Relaxed structures: Pm-3m Pd3Sn(111) on R-3m Bi3Se4(0001)

4 cells of Pd3Sn(111) on 7 of Bi3Se4(0001), with [01-1] along [41-50]; the film is strained by +1.4% and +1.4% in the plane and −1.0% along its normal. The learned potential PET-MAD placed the film on the substrate, for up to three pairs of terminations. DFT then relaxed up to 6 Å on each side of the interface, with the rest of the substrate held and the rest of the film rigid, and the same atoms of each slab alone.

The interface (21 Bi, 60 Pd, 28 Se and 20 Sn atoms), relaxed in r2SCAN+rVV10:
129
Lattice="-2.1635 11.242 0 -8.6541 -7.4947 0 0 0 35.84" pbc="T T F"
Se -6.493 -3.745 7.065
Se -8.656 0.002 7.065
Se -4.329 0.002 7.065
Se -0.002 0.002 7.065
Se -6.493 3.749 7.065
Se -2.166 3.749 7.065
Se -4.329 7.497 7.065
Bi -8.653 -4.996 8.458
Bi -6.49 -1.249 8.458
Bi -2.163 -1.249 8.458
Bi -8.653 2.499 8.458
Bi -4.326 2.499 8.458
Bi -6.49 6.246 8.458
Bi -2.163 6.246 8.458
Se -8.655 -2.497 10.443
Se -4.328 -2.497 10.443
Se -6.492 1.25 10.443
Se -2.164 1.25 10.443
Se -8.655 4.998 10.443
Se -4.328 4.998 10.443
Se -2.164 8.745 10.443
Bi -6.491 -3.747 12.074
Bi -8.654 0 12.074
Bi -4.327 0 12.074
Bi 0 0 12.074
Bi -6.491 3.747 12.074
Bi -2.163 3.747 12.074
Bi -4.327 7.495 12.074
Se -8.64 -4.972 13.609
Se -4.31 2.506 13.636
Se -6.431 -1.217 13.65
Se -2.17 -1.208 13.675
Se -8.724 2.497 13.652
Se -2.176 6.21 13.661
Se -6.439 6.263 13.72
Bi -8.58 -2.46 15.552
Bi -6.44 1.377 15.602
Bi -2.302 8.593 15.605
Bi -4.33 -2.251 15.812
Bi -4.441 4.894 15.756
Bi -6.997 -5.773 16.701
Se -8.637 0.055 16.735
Se -4.52 7.318 17.15
Bi -1.421 1.551 17.19
Se -6.367 3.589 17.321
Se -6.513 -3.046 17.41
Se -4.673 0.12 17.377
Se -1.915 4.52 17.468
Se -10.499 2.875 17.68
Pd -1.323 3.057 19.545
Pd -5.694 -0.642 19.623
Pd -0.917 0.205 19.626
Pd -3.545 1.256 19.555
Pd -6.244 2.175 19.632
Pd -4.555 6.82 19.619
Sn -7.294 -5.396 19.731
Pd -5.106 -3.446 19.675
Pd -7.798 -2.565 19.694
Sn -8.368 0.239 19.742
Pd -8.928 3.01 19.705
Pd -6.776 4.956 19.659
Pd -1.861 5.878 19.671
Pd -2.428 8.685 19.685
Sn -2.994 -1.643 19.818
Sn -4.126 4.022 19.824
Pd -8.949 -5.678 21.909
Sn -9.457 -2.873 21.93
Pd -7.293 -0.991 21.947
Pd -10.02 -0.078 21.94
Pd -2.465 -0.025 21.946
Sn -5.155 0.891 21.897
Pd -2.976 2.754 21.918
Pd -8.401 4.612 21.947
Pd -3.532 5.587 21.946
Sn -6.232 6.496 21.907
Pd -6.757 -3.811 21.958
Pd -4.628 -1.914 21.958
Pd -7.837 1.813 21.956
Sn -10.553 2.747 21.95
Pd -5.716 3.685 21.976
Pd -4.064 8.36 21.959
Pd -8.4 -4.125 24.206
Sn -6.237 -2.251 24.206
Pd -8.941 -1.314 24.206
Pd -4.073 -0.377 24.206
Pd -6.777 0.56 24.206
Pd -9.482 1.496 24.206
Sn -1.909 1.496 24.206
Pd -4.614 2.433 24.206
Sn -7.318 3.37 24.206
Pd -10.023 4.307 24.206
Pd -2.45 4.307 24.206
Pd -5.155 5.244 24.206
Pd -7.859 6.181 24.206
Sn -2.991 7.117 24.206
Pd -5.696 8.054 24.206
Pd -3.532 9.928 24.206
Sn -7.314 -5.37 26.482
Pd -5.151 -3.505 26.461
Pd -7.87 -2.569 26.464
Sn -2.987 -1.622 26.482
Pd -5.699 -0.684 26.459
Pd -0.824 0.242 26.461
Sn -8.396 0.251 26.482
Pd -3.543 1.179 26.464
Pd -6.232 2.116 26.461
Pd -8.951 3.052 26.464
Pd -1.372 3.064 26.459
Sn -4.069 3.999 26.482
Pd -6.781 4.937 26.459
Pd -1.905 5.863 26.461
Pd -4.624 6.8 26.464
Pd -2.454 8.685 26.459
Pd -8.931 -5.682 28.681
Pd -6.779 -3.811 28.69
Pd -4.604 -1.935 28.681
Pd -7.322 -0.994 28.687
Pd -10.012 -0.061 28.681
Pd -2.452 -0.063 28.69
Pd -7.86 1.81 28.69
Pd -2.995 2.754 28.687
Pd -5.686 3.686 28.681
Pd -8.403 4.627 28.687
Pd -3.533 5.558 28.69
Pd -4.077 8.375 28.687
Sn -9.484 -2.879 28.761
Sn -5.157 0.868 28.761
Sn -10.565 2.742 28.761
Sn -6.238 6.489 28.761

The strained slab of Pm-3m Pd3Sn(111) alone (60 Pd and 20 Sn atoms), relaxed in r2SCAN+rVV10:
80
Lattice="-2.1635 11.242 0 -8.6541 -7.4947 0 0 0 22.4" pbc="T T F"
Sn -7.313 -5.341 6.692
Pd -5.15 -3.474 6.715
Pd -7.856 -2.535 6.715
Sn -2.986 -1.594 6.692
Pd -5.692 -0.665 6.716
Sn -8.394 0.28 6.692
Pd -0.823 0.274 6.715
Pd -3.529 1.212 6.715
Pd -6.232 2.148 6.715
Pd -8.938 3.086 6.715
Pd -1.365 3.083 6.716
Sn -4.067 4.027 6.692
Pd -6.774 4.957 6.716
Pd -1.905 5.895 6.715
Pd -4.611 6.833 6.715
Pd -2.447 8.704 6.716
Pd -8.937 -5.666 8.946
Pd -6.774 -3.787 8.946
Sn -9.479 -2.854 8.923
Pd -4.61 -1.919 8.946
Pd -7.319 -0.98 8.946
Pd -10.018 -0.045 8.946
Pd -2.447 -0.04 8.946
Sn -5.152 0.893 8.923
Pd -7.856 1.834 8.946
Sn -10.561 2.767 8.923
Pd -2.992 2.767 8.946
Pd -5.691 3.703 8.946
Pd -8.4 4.641 8.946
Pd -3.529 5.581 8.946
Sn -6.234 6.514 8.923
Pd -4.073 8.388 8.946
Pd -8.398 -4.102 11.2
Sn -6.234 -2.229 11.2
Pd -8.938 -1.292 11.2
Pd -4.071 -0.355 11.2
Pd -6.775 0.582 11.2
Pd -9.479 1.519 11.2
Sn -1.907 1.519 11.2
Pd -4.611 2.456 11.2
Sn -7.316 3.392 11.2
Pd -10.02 4.329 11.2
Pd -2.448 4.329 11.2
Pd -5.152 5.266 11.2
Pd -7.857 6.203 11.2
Sn -2.989 7.14 11.2
Pd -5.693 8.076 11.2
Pd -3.53 9.95 11.2
Sn -7.311 -5.347 13.476
Pd -5.148 -3.483 13.455
Pd -7.867 -2.547 13.458
Sn -2.984 -1.6 13.476
Pd -5.697 -0.661 13.453
Sn -8.393 0.274 13.476
Pd -0.821 0.265 13.455
Pd -3.54 1.201 13.458
Pd -6.23 2.138 13.455
Pd -8.949 3.075 13.458
Pd -1.37 3.086 13.453
Sn -4.066 4.021 13.476
Pd -6.779 4.96 13.453
Pd -1.903 5.886 13.455
Pd -4.622 6.822 13.458
Pd -2.452 8.707 13.453
Pd -8.928 -5.66 15.675
Pd -6.776 -3.788 15.684
Pd -4.601 -1.912 15.675
Pd -7.319 -0.971 15.681
Pd -10.01 -0.039 15.675
Pd -2.449 -0.041 15.684
Pd -7.858 1.833 15.684
Pd -2.992 2.776 15.681
Pd -5.683 3.709 15.675
Pd -8.401 4.65 15.681
Pd -3.531 5.58 15.684
Pd -4.074 8.397 15.681
Sn -9.481 -2.857 15.755
Sn -5.154 0.89 15.755
Sn -10.563 2.764 15.755
Sn -6.236 6.511 15.755
